Relaxed structures: R-3c LaAlO3(11-20) on I-42d CuGaS2(110)

2 cells of LaAlO3(11-20) on 2 of CuGaS2(110), with [2-201] along [1-10]; the film is strained by −0.7% and −2.0% in the plane and +0.7% along its normal. The learned potential PET-MAD placed the film on the substrate, for up to three pairs of terminations. DFT then relaxed up to 6 Å on each side of the interface, with the rest of the substrate held and the rest of the film rigid, and the same atoms of each slab alone.

The interface (28 Al, 24 Cu, 24 Ga, 28 La, 84 O and 48 S atoms), relaxed in r2SCAN+rVV10:
236
Lattice="4.3727 6.0972 0 -8.5019 6.0972 0 0 0 56" pbc="T T F"
S -3.189 2.337 7.552
S -5.254 8.434 7.552
S -7.486 5.406 7.876
S -1.048 5.406 7.876
Cu -1.369 3.237 8.405
Ga -5.573 6.471 8.397
Ga 0.864 6.471 8.397
Cu -3.434 9.334 8.405
Cu -6.149 8.968 9.573
Cu 0.289 8.968 9.573
Ga -2.126 6.092 9.749
Ga 4.312 6.092 9.749
S 0.088 2.283 9.784
S -4.242 5.25 9.751
S 2.195 5.25 9.751
S -1.976 8.38 9.784
S -3.174 2.287 11.618
Ga -1.013 3.061 11.628
S -7.455 5.346 11.635
S -1.018 5.346 11.635
Cu -5.294 6.093 11.613
Cu 1.143 6.093 11.613
S -5.239 8.384 11.618
Ga -3.078 9.158 11.628
Cu 0 0 13.504
S 0.029 2.285 13.506
Ga -4.251 3.049 13.504
Ga 2.186 3.049 13.504
S -4.22 5.337 13.502
S 2.218 5.337 13.502
Cu -2.065 6.097 13.504
S -2.035 8.382 13.506
S -3.187 2.288 15.381
Cu -1.032 3.049 15.38
S -1.003 5.334 15.378
Ga -5.283 6.097 15.38
Ga 1.154 6.097 15.38
S -5.252 8.385 15.381
Cu -3.097 9.146 15.38
S -3.067 11.431 15.378
Ga 0 0 17.255
S 0.031 2.288 17.254
Cu -4.251 3.049 17.255
Cu 2.186 3.049 17.255
S -4.221 5.334 17.257
S 2.216 5.334 17.257
Ga -2.065 6.097 17.255
S -2.033 8.385 17.254
Ga -1.032 3.049 19.131
S -7.438 5.337 19.133
S -1.001 5.337 19.133
Cu -5.283 6.097 19.131
Cu 1.154 6.097 19.131
S -5.254 8.382 19.13
S 1.183 8.382 19.13
Ga -3.097 9.146 19.131
Cu 0 0 21.007
S 0.029 2.285 21.009
Ga -4.251 3.049 21.007
Ga 2.186 3.049 21.007
S -4.22 5.337 21.005
S 2.218 5.337 21.005
Cu -2.065 6.097 21.007
S -2.035 8.382 21.009
S -3.187 2.288 22.884
Cu -1.032 3.049 22.883
S -1.003 5.334 22.881
Ga -5.283 6.097 22.883
Ga 1.154 6.097 22.883
S -5.252 8.385 22.884
Cu -3.097 9.146 22.883
S -3.067 11.431 22.881
S 0.04 2.281 24.742
Cu -4.257 3.055 24.75
Cu 2.184 3.053 24.752
S -4.229 5.33 24.758
S 2.207 5.328 24.762
Ga -2.071 6.091 24.765
Ga 4.364 6.086 24.764
S -2.029 8.383 24.753
Ga -1.03 3.05 26.604
Cu -5.311 6.051 26.644
S -5.236 8.338 26.597
S 1.206 8.329 26.584
Ga -3.096 9.145 26.624
S -1.028 5.336 26.66
Cu 1.139 6.044 26.662
S -3.101 11.432 26.662
Ga -4.203 3.074 28.4
Ga -6.247 9.202 28.418
S 0.053 2.292 28.473
S -4.292 5.322 28.52
S -2.026 8.382 28.506
S 2.131 5.343 28.571
Cu -2.164 6.09 28.557
Cu 4.259 6.099 28.553
O -5.458 8.539 30.011
O 0.932 8.486 29.987
O -1.063 5.359 30.187
O -3.166 11.402 30.157
La -5.547 6.223 31.031
La -1.283 3.18 31.071
La 0.905 6.222 31.138
La -3.336 9.279 31.169
O 0.853 1.654 31.273
O -3.373 4.669 31.341
Al 2.03 3.097 31.407
Al -2.201 6.122 31.386
Al 4.262 6.138 31.375
O -1.235 7.768 31.401
Al -0.009 9.209 31.397
O 3.039 4.689 31.459
O -1.309 0.971 32.427
O -5.588 4.036 32.408
O 0.732 3.964 32.351
O -3.501 6.993 32.362
O 0.972 8.527 32.692
O -7.664 5.542 32.765
O -1.339 5.486 32.825
O -5.575 8.475 32.752
O 0.989 6.162 33.839
O -3.274 9.22 33.812
Al -0.132 4.672 33.941
Al -4.379 7.708 33.925
Al 2.048 7.701 33.926
Al -2.208 10.763 33.94
La 0.873 1.611 33.961
La -3.372 4.667 33.958
La 3.101 4.669 33.978
La -1.155 7.707 33.974
O -1.208 3.126 34.054
O -5.446 6.165 34.085
O 1.047 3.909 35.193
O -3.194 6.965 35.192
O 3.089 6.873 35.268
O 0.95 8.388 35.303
O -1.172 9.912 35.266
O -3.297 11.425 35.329
O -1.061 5.439 35.406
O -5.318 8.497 35.378
O 0.904 1.609 36.495
O -3.347 4.658 36.495
La -1.221 3.131 36.638
Al 1.997 3.134 36.642
La -5.472 6.18 36.638
Al -2.253 6.182 36.642
La 0.966 6.18 36.648
Al 4.184 6.182 36.642
La -3.285 9.229 36.648
Al -0.067 9.231 36.642
O 3.092 4.658 36.786
O -1.159 7.706 36.786
O -3.285 2.424 37.941
O 0.84 3.842 37.938
O -7.536 5.473 37.941
O -3.411 6.891 37.938
O -1.158 0.901 38.037
O -5.409 3.949 38.037
O -1.287 5.366 38.039
O -5.538 8.414 38.039
O 0.965 6.182 39.189
O -3.286 9.231 39.189
La 0.905 1.607 39.342
La -3.346 4.656 39.342
Al -0.128 4.658 39.336
La 3.091 4.656 39.331
Al -4.379 7.706 39.336
La -1.16 7.704 39.331
Al 2.058 7.707 39.336
Al -2.193 10.755 39.336
O -1.22 3.133 39.48
O -5.471 6.182 39.48
O 1.027 3.948 40.635
O -3.224 6.997 40.635
O 0.901 8.415 40.632
O -3.35 11.464 40.632
O -1.097 5.473 40.731
O 3.024 6.89 40.733
O -5.348 8.522 40.731
O -1.227 9.938 40.733
O 0.904 1.609 41.883
O -3.347 4.658 41.883
La -1.221 3.131 42.025
Al 1.997 3.134 42.03
La -5.472 6.18 42.025
Al -2.253 6.182 42.03
La 0.966 6.18 42.036
Al 4.184 6.182 42.03
La -3.285 9.229 42.036
Al -0.067 9.231 42.03
O 3.092 4.658 42.174
O -1.159 7.706 42.174
O -3.264 2.391 43.282
O -7.515 5.44 43.282
O -1.138 0.885 43.445
O 0.884 3.818 43.378
O -5.389 3.934 43.445
O -1.233 5.342 43.352
O -3.367 6.866 43.378
O -5.484 8.391 43.352
O 0.997 6.161 44.602
O -3.254 9.209 44.602
La 0.899 1.62 44.715
La -3.352 4.668 44.715
Al -0.13 4.654 44.725
La 3.061 4.663 44.684
Al -4.381 7.703 44.725
La -1.19 7.711 44.684
Al 2.066 7.706 44.726
Al -2.185 10.754 44.726
O -1.233 3.141 44.841
O -5.484 6.189 44.841
O -1.2 5.542 45.928
O 0.849 8.47 45.884
O -5.451 8.59 45.928
O -3.402 11.519 45.884
O 0.936 3.953 46.17
O 3.031 6.945 46.22
O -3.315 7.001 46.17
O -1.22 9.994 46.22
Al 4.276 6.081 47.345
Al 0.025 9.13 47.345
Al 2.129 3.066 47.359
Al -2.122 6.115 47.359
O 0.797 1.69 47.466
La -1.271 3.166 47.462
O -3.454 4.739 47.466
La -5.522 6.215 47.462
La 0.913 6.209 47.5
La -3.338 9.258 47.5
O 2.943 4.755 47.635
O -1.308 7.804 47.635
O 1.249 8.304 48.434
O -3.001 11.352 48.434
O -0.949 5.221 48.462
O -5.2 8.27 48.462

The strained slab of R-3c LaAlO3(11-20) alone (28 Al, 28 La and 84 O atoms), relaxed in r2SCAN+rVV10:
140
Lattice="4.3727 6.0972 0 -8.5019 6.0972 0 0 0 32" pbc="T T F"
O -0.944 5.252 6.894
O -5.195 8.301 6.894
O 1.223 8.262 6.866
O -3.028 11.31 6.866
O 0.762 1.691 7.697
O -3.489 4.739 7.697
La -1.266 3.145 7.793
La -5.517 6.194 7.793
La 0.926 6.197 7.844
La -3.325 9.246 7.844
O 2.982 4.726 7.876
O -1.269 7.774 7.876
Al 2.093 3.017 7.983
Al -2.158 6.066 7.983
Al 4.319 6.102 7.97
Al 0.068 9.15 7.97
O -1.253 0.901 9.142
O -5.503 3.95 9.142
O 0.84 3.879 9.098
O -3.411 6.927 9.097
O -3.39 2.487 9.401
O -1.345 5.406 9.444
O -7.641 5.535 9.401
O -5.595 8.454 9.444
O 0.956 6.174 10.467
O -3.295 9.223 10.467
La 0.872 1.608 10.635
Al -0.123 4.646 10.6
La -3.379 4.656 10.635
La 3.083 4.659 10.607
Al -4.374 7.694 10.6
La -1.168 7.708 10.607
Al 2.051 7.692 10.601
Al -2.2 10.741 10.601
O -1.191 3.099 10.733
O -5.442 6.148 10.733
O 1.053 3.922 11.874
O 3.068 6.846 11.941
O -3.198 6.971 11.874
O -1.183 9.895 11.941
O 0.95 8.372 11.981
O -3.301 11.42 11.981
O -1.074 5.43 12.05
O -5.325 8.478 12.05
O 0.899 1.599 13.159
O -3.352 4.647 13.159
La -1.226 3.121 13.302
Al 1.992 3.123 13.306
La -5.477 6.169 13.302
Al -2.259 6.171 13.306
La 0.96 6.17 13.312
Al 4.179 6.171 13.306
La -3.291 9.218 13.312
Al -0.072 9.22 13.306
O 3.087 4.647 13.45
O -1.164 7.696 13.45
O -3.29 2.413 14.604
O 0.835 3.832 14.602
O -7.541 5.462 14.604
O -3.416 6.88 14.602
O -1.163 0.89 14.701
O -5.414 3.938 14.701
O -1.293 5.355 14.703
O -5.543 8.403 14.703
O 0.96 6.172 15.853
O -3.291 9.22 15.853
La 0.899 1.597 16.006
La -3.352 4.645 16.006
Al -0.133 4.647 16
La 3.086 4.645 15.995
Al -4.384 7.696 16
La -1.165 7.694 15.995
Al 2.053 7.696 16
Al -2.198 10.745 16
O -1.225 3.123 16.144
O -5.476 6.171 16.144
O 1.022 3.938 17.298
O -3.229 6.986 17.298
O 0.896 8.405 17.296
O -3.355 11.453 17.296
O -1.102 5.463 17.395
O 3.019 6.879 17.397
O -5.353 8.511 17.395
O -1.232 9.928 17.397
O 0.899 1.599 18.547
O -3.352 4.647 18.547
La -1.226 3.121 18.689
Al 1.992 3.123 18.694
La -5.477 6.169 18.689
Al -2.259 6.171 18.694
La 0.96 6.17 18.7
Al 4.179 6.171 18.694
La -3.291 9.218 18.7
Al -0.072 9.22 18.694
O 3.087 4.647 18.838
O -1.164 7.696 18.838
O -3.269 2.381 19.946
O -7.52 5.429 19.946
O 0.878 3.807 20.041
O -1.239 5.332 20.016
O -3.373 6.856 20.041
O -5.49 8.38 20.016
O -1.143 0.875 20.109
O -5.394 3.923 20.109
La 3.055 4.652 21.348
O 0.992 6.15 21.265
La -1.196 7.701 21.348
O -3.259 9.199 21.265
La 0.894 1.609 21.379
Al -0.136 4.644 21.389
La -3.357 4.658 21.379
Al -4.387 7.692 21.389
Al 2.061 7.695 21.39
Al -2.19 10.744 21.39
O -1.238 3.13 21.505
O -5.489 6.179 21.505
O 0.844 8.46 22.548
O -3.407 11.508 22.548
O -1.205 5.531 22.592
O -5.456 8.58 22.592
O 0.93 3.942 22.834
O -3.32 6.991 22.834
O 3.026 6.934 22.884
O -1.225 9.983 22.884
Al 2.123 3.055 24.023
Al -2.128 6.104 24.023
Al 4.271 6.071 24.009
Al 0.02 9.119 24.009
O 0.791 1.68 24.13
La -1.276 3.155 24.126
O -3.46 4.728 24.13
La -5.527 6.204 24.126
La 0.908 6.198 24.164
La -3.343 9.247 24.164
O 2.938 4.744 24.299
O -1.313 7.793 24.299
O -0.954 5.211 25.126
O -5.205 8.259 25.126
O 1.244 8.293 25.098
O -3.007 11.341 25.098

The interface (28 Al, 24 Cu, 24 Ga, 28 La, 84 O and 48 S atoms), relaxed in r2SCAN+rVV10:
236
Lattice="4.3727 6.0972 0 -8.5019 6.0972 0 0 0 56" pbc="T T F"
S -3.189 2.337 7.473
S -5.254 8.434 7.473
S -7.486 5.406 7.797
S -1.048 5.406 7.797
Cu -1.369 3.237 8.327
Ga -5.573 6.471 8.318
Ga 0.864 6.471 8.318
Cu -3.434 9.334 8.327
Cu -6.149 8.968 9.495
Cu 0.289 8.968 9.495
S 0.088 2.283 9.705
S -4.242 5.25 9.673
S 2.195 5.25 9.673
Ga -2.126 6.092 9.67
Ga 4.312 6.092 9.67
S -1.976 8.38 9.705
S -3.174 2.287 11.539
Ga -1.013 3.061 11.549
Cu -5.294 6.093 11.534
Cu 1.143 6.093 11.534
S -5.239 8.384 11.539
Ga -3.078 9.158 11.549
S -7.455 5.346 11.556
S -1.018 5.346 11.556
Cu 0 0 13.425
S 0.029 2.285 13.427
Ga -4.251 3.049 13.425
Ga 2.186 3.049 13.425
S -4.22 5.337 13.424
S 2.218 5.337 13.424
Cu -2.065 6.097 13.425
S -2.035 8.382 13.427
S -3.187 2.288 15.303
Cu -1.032 3.049 15.301
S -1.003 5.334 15.299
Ga -5.283 6.097 15.301
Ga 1.154 6.097 15.301
S -5.252 8.385 15.303
Cu -3.097 9.146 15.301
S -3.067 11.431 15.299
Ga 0 0 17.177
S 0.031 2.288 17.175
Cu -4.251 3.049 17.177
Cu 2.186 3.049 17.177
S -4.221 5.334 17.178
S 2.216 5.334 17.178
Ga -2.065 6.097 17.177
S -2.033 8.385 17.175
Ga -1.032 3.049 19.052
S -7.438 5.337 19.054
S -1.001 5.337 19.054
Cu -5.283 6.097 19.052
Cu 1.154 6.097 19.052
S -5.254 8.382 19.051
S 1.183 8.382 19.051
Ga -3.097 9.146 19.052
Cu 0 0 20.928
S 0.029 2.285 20.93
Ga -4.251 3.049 20.928
Ga 2.186 3.049 20.928
S -4.22 5.337 20.927
S 2.218 5.337 20.927
Cu -2.065 6.097 20.928
S -2.035 8.382 20.93
S -3.187 2.288 22.806
Cu -1.032 3.049 22.804
S -1.003 5.334 22.802
Ga -5.283 6.097 22.804
Ga 1.154 6.097 22.804
S -5.252 8.385 22.806
Cu -3.097 9.146 22.804
S -3.067 11.431 22.802
Cu 2.081 3.131 24.596
S -4.166 5.255 24.625
S -1.948 8.351 24.607
Ga -0.017 0.028 24.656
S -0.036 2.31 24.697
S 2.188 5.397 24.718
Ga -2.034 6.067 24.703
Cu 0.231 9.05 24.853
Cu -5.261 6.103 26.399
S -5.277 8.363 26.365
Ga -3.152 9.096 26.366
S -3.012 11.386 26.476
Ga -1.031 3.076 26.637
S -0.944 5.353 26.588
Cu 1.215 6.132 26.699
S -3.22 2.348 26.903
Cu 4.055 6.153 27.952
S -4.169 5.713 28.342
S -2.18 8.346 28.273
S 0.194 2.214 28.369
Ga -4.726 3.584 28.391
Ga -6.096 9.023 28.362
S 2.193 5.132 28.499
Cu -1.923 6.036 28.583
O -5.237 8.434 29.986
O -0.852 5.293 30.134
O -5.305 3.811 30.291
O -1.297 0.949 30.512
La -0.956 3.067 31.128
La -5.197 6.099 31.09
La 1.189 6.066 31.193
La -3.033 9.124 31.174
O -7.325 7.577 31.31
O -3.057 4.505 31.354
Al -1.891 5.985 31.421
Al -6.164 9.059 31.433
Al -0.058 0.097 31.49
Al -4.239 3.096 31.549
O -0.864 7.605 31.453
O -5.102 10.644 31.457
O -7.15 5.225 32.321
O -3.216 6.903 32.325
O 1.056 3.838 32.41
O -2.941 2.197 32.495
O -5.279 8.367 32.805
O -1.063 5.363 32.89
O -0.747 0.638 33.038
O -5.064 3.737 32.954
O 1.25 6.057 33.936
O -3.011 9.116 33.871
Al -2.022 1.478 34.035
Al -6.285 4.536 34.009
Al 0.143 4.562 34.021
Al -4.103 7.606 33.992
La -5.14 10.635 34.044
O -0.934 3.026 34.138
La -3.052 4.537 34.066
O -5.193 6.077 34.117
La -7.299 7.605 34.062
La -0.865 7.588 34.051
O -2.913 6.838 35.239
O -3.111 11.408 35.234
O 1.335 3.782 35.262
O 1.146 8.359 35.268
O -0.781 5.318 35.495
O 3.243 6.841 35.546
O -5.029 8.371 35.469
O -1.009 9.882 35.517
O -3.066 4.543 36.584
O -7.317 7.592 36.584
Al -4.159 3.019 36.73
La -0.94 3.022 36.726
Al -8.41 6.068 36.73
La -5.191 6.07 36.726
Al -1.973 6.068 36.73
La 1.246 6.07 36.737
Al -6.223 9.117 36.73
La -3.005 9.119 36.737
O -0.881 7.593 36.875
O -5.131 10.641 36.875
O -3.001 2.311 38.027
O 1.123 3.729 38.029
O -7.252 5.359 38.027
O -3.127 6.777 38.029
O -0.874 0.787 38.128
O -5.125 3.836 38.128
O -1.003 5.252 38.126
O -5.254 8.301 38.126
O 1.246 6.068 39.278
O -3.005 9.116 39.278
Al -2.034 1.495 39.424
Al -6.284 4.544 39.424
La -3.066 4.546 39.431
Al 0.153 4.544 39.424
La -7.317 7.594 39.431
Al -4.098 7.592 39.424
La -0.88 7.595 39.42
La -5.13 10.643 39.42
O -0.941 3.02 39.569
O -5.192 6.068 39.569
O 1.31 3.835 40.721
O -2.941 6.883 40.721
O 1.184 8.302 40.723
O -3.067 11.35 40.723
O -0.813 5.36 40.822
O 3.308 6.777 40.819
O -5.064 8.409 40.822
O -0.942 9.825 40.819
O -3.066 4.543 41.972
O -7.317 7.592 41.972
Al -4.159 3.019 42.118
La -0.94 3.022 42.114
Al -8.41 6.068 42.118
La -5.191 6.07 42.114
Al -1.973 6.068 42.118
La 1.246 6.07 42.124
Al -6.223 9.117 42.118
La -3.005 9.119 42.124
O -0.881 7.593 42.263
O -5.131 10.641 42.263
O -2.958 2.261 43.341
O 1.077 3.776 43.343
O -7.209 5.309 43.341
O -3.174 6.825 43.343
O -0.845 0.739 43.57
O -5.096 3.788 43.57
O -1.033 5.301 43.569
O -5.284 8.35 43.569
O 1.248 6.066 44.712
O -3.002 9.115 44.712
Al -2.027 1.498 44.813
Al -6.278 4.547 44.813
La -3.065 4.546 44.807
Al 0.148 4.54 44.813
La -7.316 7.594 44.807
Al -4.103 7.589 44.813
La -0.878 7.595 44.781
La -5.129 10.644 44.781
O -0.941 3.02 44.915
O -5.191 6.069 44.915
O 1.358 3.745 45.923
O -2.893 6.793 45.923
O 1.134 8.388 45.924
O -3.117 11.436 45.924
O -0.8 5.291 46.389
O 3.298 6.846 46.386
O -5.051 8.339 46.389
O -0.953 9.895 46.386
Al -4.003 2.889 47.428
Al 2.128 3.15 47.428
Al -8.254 5.938 47.428
Al -2.123 6.199 47.428
O -3.063 4.542 47.504
O -7.314 7.591 47.504
La -0.937 3.021 47.555
La -5.188 6.069 47.555
La 1.248 6.07 47.608
O -0.879 7.594 47.636
La -3.003 9.119 47.608
O -5.13 10.643 47.636
O -2.808 2.077 48.543
O 0.93 3.961 48.542
O -7.059 5.125 48.543
O -3.321 7.01 48.542

The strained slab of R-3c LaAlO3(11-20) alone (28 Al, 28 La and 84 O atoms), relaxed in r2SCAN+rVV10:
140
Lattice="4.3727 6.0972 0 -8.5019 6.0972 0 0 0 32" pbc="T T F"
O -1.238 0.901 6.872
O -5.489 3.95 6.872
O -0.626 5.129 6.872
O -4.877 8.178 6.872
La -0.932 3.015 7.794
O -3.058 4.54 7.794
La -5.183 6.064 7.794
La 1.254 6.064 7.843
O -7.309 7.589 7.793
La -2.996 9.113 7.843
O -0.871 7.588 7.915
O -5.122 10.637 7.915
Al -0.053 0.098 7.987
Al -4.304 3.146 7.987
Al -1.811 5.933 7.987
Al -6.062 8.982 7.987
O -2.979 2.232 9.012
O 1.115 3.799 9.012
O -7.229 5.281 9.012
O -3.136 6.848 9.012
O -0.817 0.69 9.492
O -5.068 3.738 9.492
O -1.047 5.341 9.492
O -5.298 8.389 9.492
O 1.254 6.064 10.489
O -2.997 9.113 10.489
Al -2.029 1.484 10.602
Al -6.28 4.533 10.602
La -3.058 4.54 10.63
Al 0.165 4.547 10.602
La -7.309 7.588 10.63
Al -4.086 7.596 10.602
La -0.872 7.588 10.604
La -5.123 10.637 10.603
O -0.932 3.015 10.694
O -5.183 6.064 10.695
O 1.351 3.779 11.837
O -2.9 6.828 11.837
O 1.156 8.349 11.837
O -3.095 11.397 11.837
O -0.76 5.305 12.079
O 3.268 6.823 12.08
O -5.011 8.354 12.079
O -0.984 9.871 12.08
O -3.058 4.539 13.159
O -7.309 7.588 13.159
Al -4.151 3.015 13.306
La -0.932 3.017 13.302
Al -8.402 6.064 13.306
La -5.183 6.066 13.302
Al -1.964 6.064 13.306
La 1.254 6.066 13.312
Al -6.215 9.113 13.306
La -2.997 9.114 13.312
O -0.872 7.588 13.451
O -5.123 10.637 13.451
O -2.993 2.306 14.603
O 1.131 3.724 14.605
O -7.244 5.355 14.603
O -3.119 6.773 14.605
O -0.866 0.783 14.703
O -5.117 3.832 14.703
O -0.995 5.248 14.701
O -5.246 8.297 14.701
O 1.254 6.063 15.853
O -2.997 9.112 15.853
Al -2.025 1.491 16
Al -6.276 4.54 16
La -3.058 4.541 16.006
Al 0.161 4.539 16
La -7.309 7.59 16.006
Al -4.09 7.588 16
La -0.872 7.59 15.996
La -5.122 10.639 15.996
O -0.933 3.015 16.145
O -5.184 6.064 16.145
O 1.318 3.831 17.297
O -2.933 6.879 17.297
O 1.192 8.297 17.299
O -3.059 11.346 17.299
O -0.805 5.356 17.397
O 3.317 6.772 17.395
O -5.056 8.405 17.397
O -0.934 9.821 17.395
O -3.058 4.539 18.547
O -7.309 7.588 18.547
Al -4.151 3.015 18.694
La -0.932 3.017 18.69
Al -8.402 6.064 18.694
La -5.183 6.066 18.69
Al -1.964 6.064 18.694
La 1.254 6.066 18.7
Al -6.215 9.113 18.694
La -2.997 9.114 18.7
O -0.872 7.588 18.838
O -5.123 10.637 18.838
O -2.95 2.256 19.917
O 1.085 3.772 19.918
O -7.201 5.305 19.917
O -3.166 6.821 19.918
O -0.837 0.735 20.146
O -5.088 3.783 20.146
O -1.025 5.297 20.144
O -5.276 8.346 20.144
O 1.257 6.062 21.288
O -2.994 9.11 21.288
Al -2.019 1.494 21.389
Al -6.27 4.542 21.389
La -3.057 4.541 21.382
Al 0.156 4.536 21.388
La -7.308 7.59 21.382
Al -4.095 7.584 21.388
La -0.87 7.591 21.357
La -5.121 10.639 21.357
O -0.932 3.016 21.49
O -5.183 6.064 21.49
O 1.367 3.74 22.498
O -2.885 6.789 22.498
O 1.142 8.383 22.5
O -3.109 11.432 22.5
O -0.792 5.286 22.964
O 3.306 6.842 22.961
O -5.043 8.335 22.964
O -0.945 9.891 22.961
Al -3.995 2.885 24.003
Al 2.136 3.146 24.003
Al -8.246 5.933 24.003
Al -2.115 6.194 24.003
La -0.929 3.017 24.13
O -3.055 4.538 24.079
La -5.18 6.065 24.13
O -7.306 7.587 24.079
La 1.256 6.066 24.184
O -0.871 7.59 24.211
La -2.995 9.114 24.184
O -5.122 10.639 24.211
O -2.8 2.072 25.119
O 0.938 3.957 25.118
O -7.051 5.121 25.119
O -3.313 7.005 25.118

The interface (28 Al, 24 Cu, 24 Ga, 28 La, 84 O and 48 S atoms), relaxed in r2SCAN+rVV10:
236
Lattice="4.3727 6.0972 0 -8.5019 6.0972 0 0 0 56" pbc="T T F"
S -3.189 2.337 7.467
S -5.254 8.434 7.467
S -7.486 5.406 7.791
S -1.048 5.406 7.791
Cu -1.369 3.237 8.321
Ga -5.573 6.471 8.312
Ga 0.864 6.471 8.312
Cu -3.434 9.334 8.321
Cu -6.149 8.968 9.489
Cu 0.289 8.968 9.489
S 0.088 2.283 9.699
S -4.242 5.25 9.667
S 2.195 5.25 9.667
Ga -2.126 6.092 9.664
Ga 4.312 6.092 9.664
S -1.976 8.38 9.699
S -3.174 2.287 11.533
Ga -1.013 3.061 11.543
Cu -5.294 6.093 11.528
Cu 1.143 6.093 11.528
S -5.239 8.384 11.533
Ga -3.078 9.158 11.543
S -7.455 5.346 11.55
S -1.018 5.346 11.55
Cu 0 0 13.419
S 0.029 2.285 13.421
Ga -4.251 3.049 13.419
Ga 2.186 3.049 13.419
S -4.22 5.337 13.418
S 2.218 5.337 13.418
Cu -2.065 6.097 13.419
S -2.035 8.382 13.421
S -3.187 2.288 15.297
Cu -1.032 3.049 15.295
S -1.003 5.334 15.293
Ga -5.283 6.097 15.295
Ga 1.154 6.097 15.295
S -5.252 8.385 15.297
Cu -3.097 9.146 15.295
S -3.067 11.431 15.293
Ga 0 0 17.171
S 0.031 2.288 17.169
Cu -4.251 3.049 17.171
Cu 2.186 3.049 17.171
S -4.221 5.334 17.172
S 2.216 5.334 17.172
Ga -2.065 6.097 17.171
S -2.033 8.385 17.169
Ga -1.032 3.049 19.047
S -7.438 5.337 19.048
S -1.001 5.337 19.048
Cu -5.283 6.097 19.047
Cu 1.154 6.097 19.047
S -5.254 8.382 19.045
S 1.183 8.382 19.045
Ga -3.097 9.146 19.047
Cu 0 0 20.922
S 0.029 2.285 20.924
Ga -4.251 3.049 20.922
Ga 2.186 3.049 20.922
S -4.22 5.337 20.921
S 2.218 5.337 20.921
Cu -2.065 6.097 20.922
S -2.035 8.382 20.924
S -3.187 2.288 22.8
Cu -1.032 3.049 22.798
S -1.003 5.334 22.796
Ga -5.283 6.097 22.798
Ga 1.154 6.097 22.798
S -5.252 8.385 22.8
Cu -3.097 9.146 22.798
S -3.067 11.431 22.796
S 0.118 2.25 24.599
Cu -4.356 3.128 24.591
S 2.272 5.251 24.62
S -4.246 5.394 24.707
Ga -2.078 6.124 24.652
S -2.101 8.406 24.697
Ga -4.1 12.161 24.698
Cu -6.205 9.046 24.848
Ga -1.084 2.996 26.358
Cu 1.189 6.094 26.404
S 1.166 8.354 26.353
S -0.938 5.285 26.469
S -7.385 5.347 26.584
Ga -3.088 9.167 26.645
Cu -5.232 6.135 26.674
S -5.28 8.445 26.896
Cu -2.372 6.151 27.944
S -0.095 2.234 28.252
Ga -4.037 2.9 28.351
Ga 1.723 3.586 28.382
S 2.262 5.721 28.364
S -1.87 8.303 28.383
S -4.238 5.117 28.452
Cu -4 12.084 28.588
O 1.167 8.365 29.968
O -2.947 11.282 30.121
O 1.16 3.812 30.281
O -3.343 7.035 30.502
La -0.958 2.981 31.099
La -5.242 6.016 31.112
La 1.245 6.061 31.165
La -3.018 9.121 31.207
O -3.025 4.505 31.338
O -7.276 7.549 31.3
Al -4.071 2.946 31.423
Al -8.301 5.963 31.406
O -0.883 7.537 31.412
Al -2.138 6.127 31.478
Al -6.321 9.118 31.535
O -5.128 10.564 31.47
O -1.067 0.838 32.34
O -0.762 5.12 32.331
O -5.303 3.863 32.429
O -5.071 8.176 32.512
O -3.133 2.298 32.774
O 1.285 3.585 32.922
O -7.423 5.392 32.861
O -2.874 6.607 33.016
O 1.263 6.019 33.873
O -2.99 9.073 33.91
Al 0.176 4.496 34.005
Al -4.066 7.535 34.032
La -0.874 7.555 34.041
Al 2.321 7.55 33.989
La -5.12 10.582 34.05
Al -1.934 10.605 34.017
O -0.953 2.978 34.113
La -3.069 4.478 34.052
La -7.3 7.533 34.059
O -5.186 6.012 34.154
O -0.915 5.366 35.275
O 3.406 6.695 35.287
O -5.162 8.409 35.312
O -0.847 9.738 35.308
O 1.265 8.197 35.414
O -2.985 11.247 35.439
O 1.209 3.862 35.462
O -3.042 6.92 35.493
O -3.059 4.496 36.58
O -7.31 7.545 36.58
La -0.933 2.974 36.722
La -5.184 6.023 36.722
Al -1.965 6.021 36.726
La 1.253 6.023 36.733
Al -6.216 9.069 36.726
La -2.998 9.071 36.733
Al 0.221 9.069 36.726
Al -4.03 12.118 36.726
O -0.873 7.545 36.871
O -5.124 10.594 36.871
O -2.994 2.263 38.023
O 1.131 3.681 38.025
O -7.245 5.312 38.023
O -3.12 6.73 38.025
O -0.867 0.74 38.124
O -5.118 3.789 38.124
O -0.996 5.205 38.121
O -5.247 8.254 38.121
O 1.253 6.02 39.274
O -2.998 9.069 39.274
La -3.059 4.498 39.426
Al 0.16 4.496 39.42
La -7.31 7.547 39.426
Al -4.091 7.545 39.42
La -0.872 7.547 39.416
Al 2.346 7.545 39.42
La -5.123 10.596 39.416
Al -1.904 10.594 39.42
O -0.934 2.972 39.565
O -5.185 6.021 39.565
O 1.317 3.787 40.717
O -2.933 6.836 40.717
O 1.192 8.254 40.719
O -3.059 11.303 40.719
O -0.806 5.313 40.818
O 3.316 6.729 40.815
O -5.057 8.362 40.818
O -0.935 9.778 40.815
O -3.059 4.496 41.968
O -7.31 7.545 41.968
La -0.933 2.974 42.11
La -5.184 6.023 42.11
Al -1.965 6.021 42.114
La 1.253 6.023 42.12
Al -6.216 9.069 42.114
La -2.998 9.071 42.12
Al 0.221 9.069 42.114
Al -4.03 12.118 42.114
O -0.873 7.545 42.259
O -5.124 10.594 42.259
O -0.957 0.8 43.387
O -5.208 3.848 43.387
O -0.907 5.144 43.386
O -5.158 8.193 43.386
O -3.085 2.302 43.515
O 1.22 3.642 43.516
O -7.336 5.35 43.515
O -3.031 6.691 43.516
O 1.254 6.021 44.701
O -2.997 9.069 44.701
Al -2.016 1.448 44.808
Al -6.267 4.497 44.808
La -3.058 4.499 44.801
Al 0.151 4.496 44.809
La -7.309 7.547 44.801
Al -4.1 7.545 44.809
La -0.871 7.547 44.779
La -5.122 10.596 44.779
O -0.931 2.972 44.92
O -5.182 6.021 44.92
O -0.966 5.382 45.942
O 3.473 6.658 45.942
O -5.217 8.431 45.942
O -0.778 9.707 45.942
O 1.188 3.825 46.364
O -3.063 6.874 46.364
O 1.321 8.218 46.364
O -2.93 11.267 46.364
Al -1.787 5.916 47.434
Al 4.296 6.125 47.435
Al -6.038 8.964 47.434
Al 0.045 9.174 47.435
La -0.933 2.974 47.548
O -3.059 4.497 47.506
La -5.184 6.022 47.548
O -7.31 7.545 47.506
La 1.256 6.022 47.604
O -0.87 7.543 47.65
La -2.995 9.07 47.604
O -5.121 10.592 47.65
O -1.233 0.908 48.548
O -5.484 3.957 48.548
O -0.633 5.036 48.548
O -4.884 8.085 48.548
